Relaxed crystal structures

Ca6Au5Sb (Immm), relaxed in r2SCAN:
{"group": "Immm", "cell": {"a": 5.106, "b": 7.378, "c": 15.549}, "sites": [["Ca", "4g", 0, 0.243, 0], ["Ca", "8l", 0, 0.2526, 0.3312], ["Au", "2b", 0, 0.5, 0.5], ["Au", "4i", 0, 0, 0.1648], ["Au", "4j", 0.5, 0, 0.327], ["Sb", "2c", 0.5, 0.5, 0]]}

Ca4Sb3 (I-43d), relaxed in r2SCAN:
{"group": "I-43d", "cell": {"a": 9.473}, "sites": [["Ca", "16c", 0.0739, 0.0739, 0.0739], ["Sb", "12a", 0.375, 0, 0.25]]}

Ca4AuSb2 (I-42d), relaxed in r2SCAN:
{"group": "I-42d", "cell": {"a": 9.309, "c": 9.506}, "sites": [["Ca", "16e", 0.074, 0.3193, 0.9438], ["Au", "4a", 0, 0, 0], ["Sb", "8d", 0.3645, 0.25, 0.125]]}

Ca5Au2Sb (I4/mcm), relaxed in r2SCAN:
{"group": "I4/mcm", "cell": {"a": 7.966, "c": 14.547}, "sites": [["Ca", "4c", 0, 0, 0], ["Ca", "16l", 0.1698, 0.6698, 0.1391], ["Au", "8h", 0.3729, 0.8729, 0], ["Sb", "4a", 0, 0, 0.25]]}

CaAu (Pnma), relaxed in r2SCAN:
{"group": "Pnma", "cell": {"a": 7.487, "b": 4.578, "c": 5.859}, "sites": [["Ca", "4c", 0.1808, 0.25, 0.1365], ["Au", "4c", 0.0403, 0.25, 0.6429]]}
